Relaxed structures from a DFT study of Ta on Al's site in In3AlAs4 (P-43m)

They can include metastable forms and reference structures, such as a clean host or a free molecule. Learned potentials proposed many of the starting structures, and made any amorphous part.

A periodic cell (Al5As24In18Ta, net moment 2 μB), relaxed in HSE06:
48
Lattice="-5.9727 -5.9727 5.9727 -5.9727 5.9727 5.9727 -5.9727 0 -11.9455" pbc="T T T"
As -7.386 1.425 -7.417
In -8.938 -2.96 -5.976
Al -5.965 0.001 -5.982
In -8.939 2.961 -5.976
As -4.55 1.441 -4.557
As -10.482 -4.503 -4.507
As -7.389 -1.414 -4.541
As -10.514 1.429 -4.542
In -11.94 -2.952 -2.968
In -5.971 -2.982 -2.988
In -8.957 0.003 -2.989
In -3.01 -0.001 -3.01
In -11.94 2.966 -2.966
As -10.51 -1.407 -1.414
As -4.543 -1.43 -1.433
As -13.38 1.423 -1.417
As -7.4 1.435 -1.438
As -10.508 4.543 -1.43
In -8.96 -2.983 -0.004
Al -11.95 0.005 0.016
Al -5.972 0.005 -0.015
Ta -0.005 0.004 0.002
In -8.96 2.98 -0.002
As -13.376 -1.432 1.432
As -7.41 -1.41 1.411
As -10.517 1.434 1.436
As -4.54 1.423 1.416
As -7.412 4.54 1.427
In -11.946 -2.981 2.983
In -5.978 -2.953 2.964
In -14.91 0 3.005
In -8.961 0.002 2.986
In -3.009 0.005 3.006
In -5.978 2.969 2.964
As -7.439 -4.503 4.503
As -10.531 -1.411 4.539
As -7.404 1.43 4.539
As -4.509 4.509 4.509
As -4.553 -1.426 4.553
As -13.369 1.44 4.552
In -8.983 -2.962 5.969
Al -11.957 0.001 5.981
Al -5.975 0.009 5.973
In -8.983 2.959 5.972
As -7.396 -1.427 7.391
As -10.534 1.423 7.416
As -7.444 4.501 7.439
In -8.937 0.005 8.938

A periodic cell (Al5As24In18Ta, charge +1, net moment 1 μB), relaxed in HSE06:
48
Lattice="-5.9727 -5.9727 5.9727 -5.9727 5.9727 5.9727 -5.9727 0 -11.9455" pbc="T T T"
As -7.389 1.427 -7.412
Ta -11.949 -5.962 -5.966
In -8.921 -2.952 -5.994
Al -5.967 0.006 -5.965
In -8.933 2.956 -5.949
As -10.497 -4.491 -4.52
As -7.394 -1.419 -4.536
As -10.509 1.422 -4.541
As -4.546 1.45 -4.54
In -11.958 -2.942 -2.953
In -8.95 0.002 -2.983
In -3.018 -0.025 -3.013
In -11.911 2.959 -2.961
In -5.982 2.992 -2.983
As -10.501 -1.414 -1.42
As -4.549 -1.427 -1.425
As -13.378 1.425 -1.426
As -7.407 1.44 -1.434
As -10.515 4.549 -1.424
In -8.961 -2.989 -0.004
Al -11.936 0.006 0.006
Al -5.987 0.006 -0.008
In -8.96 2.985 -0.001
As -13.372 -1.427 1.424
As -7.421 -1.417 1.416
As -10.514 1.439 1.431
As -4.542 1.425 1.419
As -7.406 4.551 1.423
In -5.959 -2.94 2.946
In -14.905 -0.026 3.008
In -8.969 0.003 2.979
In -3.004 0.023 3
In -11.938 2.991 2.977
In -6.007 2.961 2.954
As -7.42 -4.492 4.514
As -10.528 -1.416 4.531
As -4.54 -1.428 4.541
As -13.376 1.448 4.533
As -7.408 1.422 4.535
As -4.542 4.5 4.531
In -8.988 2.952 5.944
In -8.999 -2.952 5.986
Al -11.955 0.007 5.963
Al -5.973 0.007 5.971
As -7.405 -1.429 7.399
As -10.531 1.423 7.412
As -7.411 4.494 7.412
In -8.94 0.021 8.937

A periodic cell (Al5As24In18Ta, charge -2, net moment 4 μB), relaxed in HSE06:
48
Lattice="-5.9727 -5.9727 5.9727 -5.9727 5.9727 5.9727 -5.9727 0 -11.9455" pbc="T T T"
As -7.455 -1.461 -10.46
As -7.408 1.41 -7.438
Al -5.966 0.018 -6.01
In -8.941 2.993 -6.015
In -8.958 -3.005 -5.94
As -13.34 -1.471 -4.572
As -7.39 -1.394 -4.558
As -10.522 1.46 -4.556
As -4.559 1.464 -4.589
As -10.473 -4.565 -4.506
In -11.901 -3.005 -2.986
In -5.987 -2.959 -2.981
In -14.888 -0.06 -3.005
In -8.968 0.029 -3.01
In -3.012 0.022 -3.029
In -11.984 2.976 -2.962
As -7.395 1.446 -1.452
As -10.519 -1.386 -1.425
As -4.538 -1.422 -1.44
As -13.389 1.398 -1.406
As -10.506 4.535 -1.438
In -8.958 -2.931 0.001
Al -11.956 0.005 0.026
Al -5.967 0.015 -0.024
Ta -0.026 -0.018 -0.001
In -8.964 2.978 -0.005
As -13.381 -1.43 1.44
As -7.399 -1.38 1.422
As -10.528 1.445 1.449
As -4.531 1.409 1.41
As -7.413 4.527 1.43
In -11.932 -2.963 2.978
In -6.003 -2.994 2.974
In -3.027 -0.051 3.004
In -14.898 0.029 3.021
In -8.95 0.032 3.004
In -5.935 2.985 2.971
As -7.45 -4.543 4.483
As -4.571 -1.466 4.57
As -10.531 -1.39 4.552
As -13.357 1.468 4.592
As -7.399 1.46 4.557
In -8.963 -2.994 5.933
Al -11.953 0.018 6.01
Al -5.974 -0.012 5.972
In -8.986 2.991 6.009
As -10.506 1.406 7.438
As -10.478 -1.437 10.477

A periodic cell (Al5As24In18Ta, charge -4), relaxed in HSE06:
48
Lattice="-5.9727 -5.9727 5.9727 -5.9727 5.9727 5.9727 -5.9727 0 -11.9455" pbc="T T T"
As -7.169 -1.25 -10.534
In -8.89 -0.06 -8.972
As -7.419 1.34 -7.284
In -9.517 -3.486 -6.511
In -8.94 3.014 -6.018
Al -11.921 0.089 -5.946
Al -5.954 -0.043 -5.816
Ta -11.305 -5.301 -5.297
As -7.52 -1.555 -4.703
As -4.415 1.425 -4.506
As -10.451 1.465 -4.493
As -9.882 -3.838 -3.877
In -12.508 -3.478 -3.489
In -6.138 -2.965 -2.963
In -8.971 -0.167 -2.998
In -5.927 2.944 -2.987
In -11.976 2.994 -2.971
In -14.94 -0.038 -2.927
In -2.86 0.049 -2.846
As -10.715 -1.555 -1.579
As -4.545 -1.427 -1.414
As -13.293 1.38 -1.431
As -7.405 1.396 -1.445
As -10.532 4.467 -1.3
As -16.505 -1.228 -1.206
In -9.002 -3.001 -0.202
Al -11.822 -0.025 -0.009
Al -5.93 0.051 0.033
In -8.88 2.983 0.059
As -7.477 -1.405 1.338
As -13.253 -1.486 1.401
As -10.511 1.494 1.495
As -4.474 1.504 1.465
As -7.316 4.588 1.477
In -15.396 -0.469 2.531
In -6.113 -2.955 2.959
In -8.944 0.034 2.997
In -5.839 3.112 3.109
As -4.652 -1.323 4.442
As -13.495 1.252 4.417
As -10.554 -1.373 4.541
As -7.382 1.512 4.561
As -7.194 -4.57 4.722
In -8.936 -2.968 5.845
Al -11.951 0.138 5.976
In -8.861 3.127 6.076
As -7.492 -1.315 7.309
As -10.476 1.51 7.457

A periodic cell (Al5As24In18Ta, charge -3, net moment 1 μB), relaxed in HSE06:
48
Lattice="-5.9727 -5.9727 5.9727 -5.9727 5.9727 5.9727 -5.9727 0 -11.9455" pbc="T T T"
As -7.251 -1.252 -10.582
In -8.908 -0.036 -8.959
As -7.44 1.419 -7.316
In -9.537 -3.457 -6.444
In -9.02 3.02 -6
Al -6.009 -0.027 -5.87
Ta -11.378 -5.407 -5.384
As -7.576 -1.564 -4.745
As -10.483 1.432 -4.506
As -4.437 1.38 -4.523
As -9.88 -4.155 -3.872
In -12.465 -3.473 -3.546
In -6.096 -2.91 -3.05
In -8.981 -0.169 -3.002
In -5.932 2.921 -3.022
In -11.974 3.023 -3.044
In -14.905 -0.019 -2.903
In -2.847 0.05 -2.848
As -10.747 -1.565 -1.622
As -7.424 1.399 -1.47
As -4.556 -1.415 -1.44
As -13.301 1.457 -1.433
As -16.551 -1.248 -1.273
As -10.538 4.479 -1.348
In -9.082 -2.949 -0.147
Al -11.848 -0.012 -0.049
Al -5.95 0.051 0.005
In -8.922 2.96 0.04
As -7.482 -1.398 1.332
As -13.288 -1.492 1.383
As -4.484 1.484 1.435
As -10.524 1.459 1.479
As -7.355 4.565 1.459
In -6.115 -2.942 2.953
In -8.941 0.027 3
In -5.867 3.074 3.054
In -14.749 -0.265 3.151
As -4.661 -1.318 4.446
As -10.561 -1.392 4.514
As -7.4 1.518 4.546
As -13.313 1.424 4.61
As -7.204 -4.549 4.706
In -8.951 -2.97 5.841
Al -5.986 0.082 5.974
In -8.913 3.095 6.046
Al -11.872 0.067 6.053
As -7.508 -1.313 7.302
As -10.465 1.501 7.497

A periodic cell (Al5As24In18Ta, charge -1, net moment 3 μB), relaxed in HSE06:
48
Lattice="-5.9727 -5.9727 5.9727 -5.9727 5.9727 5.9727 -5.9727 0 -11.9455" pbc="T T T"
As -10.535 -1.438 -7.376
As -7.378 1.42 -7.436
In -8.947 -2.975 -5.952
Al -5.951 0.016 -5.988
In -8.925 2.964 -6.004
Ta -11.971 5.853 -5.941
As -10.498 -4.544 -4.557
As -7.386 -1.391 -4.55
As -10.514 1.45 -4.55
As -4.534 1.456 -4.556
In -11.909 -2.984 -3.008
In -5.981 -2.959 -2.987
In -14.884 -0.01 -3.02
In -8.963 0.019 -2.996
In -2.997 0.029 -2.983
In -11.956 2.971 -2.961
As -16.406 -1.455 -1.493
As -10.519 -1.4 -1.427
As -4.546 -1.425 -1.428
As -13.381 1.423 -1.411
As -7.398 1.45 -1.448
As -10.499 4.547 -1.44
In -8.957 -2.949 -0.006
Al -11.946 0.01 0.016
Al -5.977 0.015 -0.015
In -8.96 2.987 -0.002
As -13.375 -1.432 1.428
As -7.4 -1.401 1.421
As -10.521 1.447 1.443
As -4.543 1.434 1.409
As -7.424 4.544 1.439
As -1.549 -1.5 1.524
In -11.934 -2.963 2.981
In -5.998 -2.98 2.997
In -14.92 0.024 2.978
In -8.955 0.018 2.989
In -3.04 0.005 3.016
In -5.956 2.987 2.971
As -7.401 -4.549 4.544
As -10.527 -1.396 4.546
As -7.404 1.449 4.544
As -13.38 1.452 4.547
In -8.96 -2.983 5.937
Al -11.97 0.008 5.985
Al -5.975 0 5.972
In -9.01 2.949 5.989
As -7.38 -1.445 7.371
As -10.545 1.409 7.434

A periodic cell (Al5As24In18Ta, charge +2), relaxed in DD-RSH-CAM:
48
Lattice="-5.9727 -5.9727 5.9727 -5.9727 5.9727 5.9727 -5.9727 0 -11.9455" pbc="T T T"
As -10.518 -1.434 -7.395
As -7.393 1.427 -7.4
In -8.91 -2.951 -6.006
Al -5.974 0 -5.956
In -8.928 2.957 -5.924
As -10.506 -4.525 -4.526
As -7.393 -1.428 -4.53
As -10.514 1.417 -4.545
As -4.556 1.446 -4.546
As -13.373 4.537 -4.54
In -8.947 0.001 -2.982
In -3.04 -0.04 -3.027
In -5.986 2.986 -2.986
In -11.979 -2.938 -2.944
In -11.881 2.959 -2.949
As -10.495 -1.423 -1.425
As -4.56 -1.419 -1.418
As -13.369 1.423 -1.428
As -7.405 1.436 -1.432
As -10.515 4.559 -1.414
In -8.961 -3 -0.002
Al -11.922 0.004 -0.001
Al -6 0.003 0
In -8.96 2.978 -0.002
As -13.361 -1.417 1.416
As -7.424 -1.426 1.424
As -10.512 1.435 1.429
As -4.555 1.424 1.425
As -7.407 4.56 1.415
In -5.94 -2.94 2.941
In -6.037 2.962 2.945
In -14.884 -0.04 3.025
In -8.972 -0.001 2.98
In -3.023 0.045 3.022
In -11.934 2.983 2.981
As -7.413 -4.527 4.525
As -10.529 -1.425 4.529
As -13.365 1.445 4.543
As -7.402 1.417 4.54
As -4.552 4.546 4.541
In -8.993 2.953 5.919
Ta -5.976 -5.956 5.976
In -9.012 -2.951 6.001
Al -11.947 0.001 5.957
Al -5.971 0.006 5.97
As -7.399 -1.432 7.388
As -10.526 1.424 7.403
In -8.919 0.042 8.916

A periodic cell (Al5As24In18Ta, net moment 2 μB), relaxed in DD-RSH-CAM:
48
Lattice="-5.9727 -5.9727 5.9727 -5.9727 5.9727 5.9727 -5.9727 0 -11.9455" pbc="T T T"
As -7.386 1.425 -7.417
In -8.938 -2.96 -5.976
Al -5.965 0.001 -5.982
In -8.939 2.961 -5.976
As -4.55 1.441 -4.557
As -10.482 -4.503 -4.507
As -7.389 -1.414 -4.541
As -10.514 1.429 -4.542
In -11.94 -2.952 -2.968
In -5.971 -2.982 -2.988
In -8.957 0.003 -2.989
In -3.01 -0.001 -3.01
In -11.94 2.966 -2.966
As -10.51 -1.407 -1.414
As -4.543 -1.43 -1.433
As -13.38 1.423 -1.417
As -7.4 1.435 -1.438
As -10.508 4.543 -1.43
In -8.96 -2.983 -0.004
Al -11.95 0.005 0.016
Al -5.972 0.005 -0.015
Ta -0.005 0.004 0.002
In -8.96 2.98 -0.002
As -13.376 -1.432 1.432
As -7.41 -1.41 1.411
As -10.517 1.434 1.436
As -4.54 1.423 1.416
As -7.412 4.54 1.427
In -11.946 -2.981 2.983
In -5.978 -2.953 2.964
In -14.91 0 3.005
In -8.961 0.002 2.986
In -3.009 0.005 3.006
In -5.978 2.969 2.964
As -7.439 -4.503 4.503
As -10.531 -1.411 4.539
As -7.404 1.43 4.539
As -4.509 4.509 4.509
As -4.553 -1.426 4.553
As -13.369 1.44 4.552
In -8.983 -2.962 5.969
Al -11.957 0.001 5.981
Al -5.975 0.009 5.973
In -8.983 2.959 5.972
As -7.396 -1.427 7.391
As -10.534 1.423 7.416
As -7.444 4.501 7.439
In -8.937 0.005 8.938

A periodic cell (Al5As24In18Ta, charge +1, net moment 1 μB), relaxed in DD-RSH-CAM:
48
Lattice="-5.9727 -5.9727 5.9727 -5.9727 5.9727 5.9727 -5.9727 0 -11.9455" pbc="T T T"
As -7.386 1.423 -7.411
Ta -11.949 -5.961 -5.966
In -8.921 -2.953 -5.994
Al -5.967 0.006 -5.965
In -8.933 2.956 -5.951
As -10.5 -4.492 -4.52
As -7.39 -1.416 -4.538
As -10.512 1.42 -4.544
As -4.55 1.447 -4.543
As -13.381 4.494 -4.535
In -11.957 -2.941 -2.952
In -8.951 0.002 -2.984
In -3.018 -0.023 -3.013
In -11.912 2.959 -2.96
In -5.983 2.993 -2.984
As -10.503 -1.41 -1.416
As -4.551 -1.424 -1.422
As -13.376 1.42 -1.423
As -7.404 1.438 -1.432
As -10.517 4.553 -1.422
In -8.961 -2.99 -0.004
Al -11.936 0.007 0.007
Al -5.988 0.006 -0.009
In -8.96 2.986 -0.001
As -13.369 -1.424 1.421
As -7.419 -1.413 1.412
As -10.516 1.436 1.428
As -4.545 1.421 1.416
As -7.404 4.555 1.421
In -5.959 -2.939 2.945
In -14.905 -0.025 3.008
In -8.968 0.003 2.979
In -3.004 0.021 3
In -11.938 2.991 2.978
In -6.006 2.961 2.953
As -7.417 -4.493 4.515
As -10.532 -1.413 4.534
As -4.543 -1.426 4.545
As -13.372 1.446 4.537
As -7.405 1.42 4.538
As -4.545 4.502 4.533
In -8.989 2.952 5.945
In -9 -2.952 5.986
Al -11.955 0.007 5.963
Al -5.973 0.008 5.971
As -7.402 -1.427 7.395
As -10.533 1.419 7.411
In -8.94 0.018 8.938

A periodic cell (Al5As24In18Ta, charge -2, net moment 4 μB), relaxed in DD-RSH-CAM:
48
Lattice="-5.9727 -5.9727 5.9727 -5.9727 5.9727 5.9727 -5.9727 0 -11.9455" pbc="T T T"
As -7.456 -1.46 -10.459
As -7.408 1.407 -7.436
Al -5.968 0.018 -6.011
In -8.941 2.994 -6.014
In -8.958 -3.005 -5.941
As -13.336 -1.47 -4.576
As -7.389 -1.392 -4.562
As -10.525 1.459 -4.559
As -4.563 1.462 -4.592
As -10.473 -4.566 -4.505
In -11.902 -3.004 -2.984
In -5.989 -2.959 -2.982
In -14.885 -0.061 -3.007
In -8.968 0.029 -3.011
In -3.014 0.022 -3.03
In -11.981 2.978 -2.961
As -10.521 -1.383 -1.423
As -4.542 -1.419 -1.439
As -13.385 1.396 -1.406
As -7.392 1.444 -1.449
As -10.507 4.539 -1.434
In -8.958 -2.931 0.001
Al -11.956 0.005 0.025
Al -5.967 0.015 -0.024
In -8.965 2.976 -0.005
As -13.378 -1.428 1.437
As -7.395 -1.377 1.42
As -10.531 1.442 1.447
As -4.535 1.407 1.409
As -7.412 4.53 1.427
In -11.93 -2.963 2.98
In -6.001 -2.994 2.973
In -3.03 -0.052 3.005
In -14.896 0.028 3.022
In -8.949 0.033 3.004
In -5.938 2.986 2.971
As -7.448 -4.544 4.483
As -4.575 -1.466 4.574
As -10.533 -1.387 4.556
As -13.354 1.465 4.595
As -7.397 1.458 4.56
In -8.964 -2.995 5.934
Al -11.953 0.018 6.011
Al -5.974 -0.011 5.972
In -8.988 2.992 6.008
Ta -5.998 5.953 5.973
As -10.507 1.403 7.436
As -10.478 -1.436 10.475

A periodic cell (Al5As24In18Ta, charge -4), relaxed in DD-RSH-CAM:
48
Lattice="-5.9727 -5.9727 5.9727 -5.9727 5.9727 5.9727 -5.9727 0 -11.9455" pbc="T T T"
As -7.16 -1.243 -10.549
In -8.884 -0.062 -8.976
As -7.417 1.337 -7.276
In -9.506 -3.474 -6.51
In -8.944 3.02 -6.022
Al -11.919 0.093 -5.945
Al -5.955 -0.046 -5.812
Ta -11.303 -5.296 -5.292
As -7.526 -1.561 -4.717
As -4.413 1.419 -4.508
As -10.449 1.465 -4.493
As -9.879 -3.833 -3.872
In -12.51 -3.467 -3.478
In -6.146 -2.967 -2.965
In -8.973 -0.175 -3
In -5.926 2.94 -2.986
In -11.978 2.999 -2.974
In -14.944 -0.039 -2.922
In -2.858 0.047 -2.842
As -10.729 -1.56 -1.585
As -4.552 -1.429 -1.415
As -13.286 1.377 -1.429
As -7.406 1.387 -1.445
As -10.534 4.468 -1.294
As -16.521 -1.217 -1.196
In -9.006 -3.004 -0.21
Al -11.818 -0.027 -0.01
Al -5.929 0.05 0.033
In -8.877 2.981 0.06
As -7.478 -1.405 1.329
As -13.247 -1.484 1.398
As -10.515 1.493 1.494
As -4.474 1.502 1.462
As -7.312 4.591 1.476
In -15.386 -0.467 2.541
In -6.119 -2.956 2.96
In -8.943 0.032 2.998
In -5.835 3.114 3.111
As -4.657 -1.315 4.44
As -13.499 1.24 4.413
As -10.558 -1.371 4.545
As -7.38 1.511 4.563
As -7.183 -4.582 4.73
In -8.932 -2.971 5.841
Al -11.953 0.14 5.975
In -8.861 3.129 6.078
As -7.492 -1.306 7.305
As -10.48 1.508 7.456

A periodic cell (Al5As24In18Ta, charge -3, net moment 1 μB), relaxed in DD-RSH-CAM:
48
Lattice="-5.9727 -5.9727 5.9727 -5.9727 5.9727 5.9727 -5.9727 0 -11.9455" pbc="T T T"
As -7.247 -1.248 -10.595
In -8.902 -0.037 -8.96
As -7.436 1.42 -7.309
In -9.53 -3.447 -6.441
In -9.025 3.023 -6.003
Al -6.01 -0.028 -5.868
Ta -11.367 -5.416 -5.37
As -7.581 -1.567 -4.76
As -10.481 1.427 -4.505
As -4.434 1.373 -4.524
As -9.875 -4.142 -3.866
In -12.463 -3.463 -3.538
In -6.102 -2.908 -3.054
In -8.981 -0.178 -3.003
In -5.932 2.918 -3.024
In -11.976 3.025 -3.049
In -14.905 -0.02 -2.896
In -2.841 0.05 -2.841
As -10.762 -1.568 -1.627
As -7.425 1.393 -1.47
As -4.562 -1.415 -1.441
As -13.294 1.459 -1.428
As -16.564 -1.242 -1.268
As -10.545 4.481 -1.345
In -9.088 -2.949 -0.153
Al -11.846 -0.013 -0.05
Al -5.95 0.051 0.005
In -8.922 2.959 0.039
As -7.483 -1.397 1.324
As -13.286 -1.491 1.376
As -4.483 1.48 1.43
As -10.528 1.456 1.479
As -7.353 4.567 1.456
In -6.122 -2.943 2.955
In -8.94 0.025 3.001
In -5.864 3.073 3.052
In -14.749 -0.267 3.15
As -4.665 -1.312 4.445
As -10.567 -1.39 4.516
As -7.398 1.517 4.548
As -13.311 1.422 4.612
As -7.187 -4.563 4.719
In -8.947 -2.973 5.834
Al -5.985 0.085 5.975
In -8.916 3.095 6.046
Al -11.871 0.069 6.055
As -7.509 -1.307 7.298
As -10.467 1.499 7.5

A periodic cell (Al5As24In18Ta, charge -1, net moment 3 μB), relaxed in DD-RSH-CAM:
48
Lattice="-5.9727 -5.9727 5.9727 -5.9727 5.9727 5.9727 -5.9727 0 -11.9455" pbc="T T T"
As -10.537 -1.436 -7.373
As -7.375 1.416 -7.434
In -8.946 -2.975 -5.952
Al -5.949 0.015 -5.989
In -8.924 2.964 -6.005
Ta -11.973 5.851 -5.94
As -10.499 -4.544 -4.559
As -7.383 -1.388 -4.554
As -10.516 1.448 -4.553
As -4.536 1.454 -4.559
In -11.91 -2.985 -3.008
In -5.982 -2.959 -2.988
In -14.882 -0.009 -3.02
In -8.964 0.018 -2.997
In -2.998 0.031 -2.983
In -11.956 2.971 -2.961
As -16.406 -1.452 -1.492
As -10.523 -1.398 -1.425
As -4.548 -1.422 -1.426
As -13.377 1.42 -1.407
As -7.396 1.446 -1.446
As -10.5 4.55 -1.438
In -8.957 -2.948 -0.007
Al -11.946 0.01 0.016
Al -5.977 0.015 -0.016
In -8.96 2.986 -0.002
As -13.372 -1.43 1.426
As -7.395 -1.399 1.419
As -10.523 1.443 1.441
As -4.546 1.432 1.405
As -7.423 4.546 1.437
As -1.551 -1.5 1.524
In -11.933 -2.963 2.982
In -5.997 -2.98 2.998
In -14.919 0.025 2.978
In -8.954 0.017 2.99
In -3.042 0.007 3.016
In -5.955 2.988 2.971
As -7.398 -4.549 4.545
As -10.53 -1.393 4.549
As -7.401 1.448 4.547
As -13.377 1.45 4.55
In -8.961 -2.983 5.937
Al -11.972 0.008 5.986
Al -5.975 0.001 5.972
In -9.011 2.948 5.989
As -7.378 -1.442 7.368
As -10.548 1.404 7.433
